Relaxed crystal structures

ScReC2 (R-3m), relaxed in r2SCAN:
{"group": "R-3m", "cell": {"a": 3.093, "c": 15.679}, "sites": [["Sc", "3a", 0, 0, 0], ["Re", "3b", 0, 0, 0.5], ["C", "6c", 0, 0, 0.2433]]}

MgReC2 (R-3m), relaxed in r2SCAN:
{"group": "R-3m", "cell": {"a": 2.974, "c": 16.373}, "sites": [["Mg", "3a", 0, 0, 0], ["Re", "3b", 0, 0, 0.5], ["C", "6c", 0, 0, 0.2433]]}

InCN2 (R-3m), relaxed in r2SCAN:
{"group": "R-3m", "cell": {"a": 3.655, "c": 14.9}, "sites": [["In", "3a", 0, 0, 0], ["C", "3b", 0, 0, 0.5], ["N", "6c", 0, 0, 0.417]]}

YTaC2 (R-3m), relaxed in PBEsol:
{"group": "R-3m", "cell": {"a": 3.271, "c": 16.627}, "sites": [["Y", "3a", 0, 0, 0], ["Ta", "3b", 0, 0, 0.5], ["C", "6c", 0, 0, 0.2392]]}
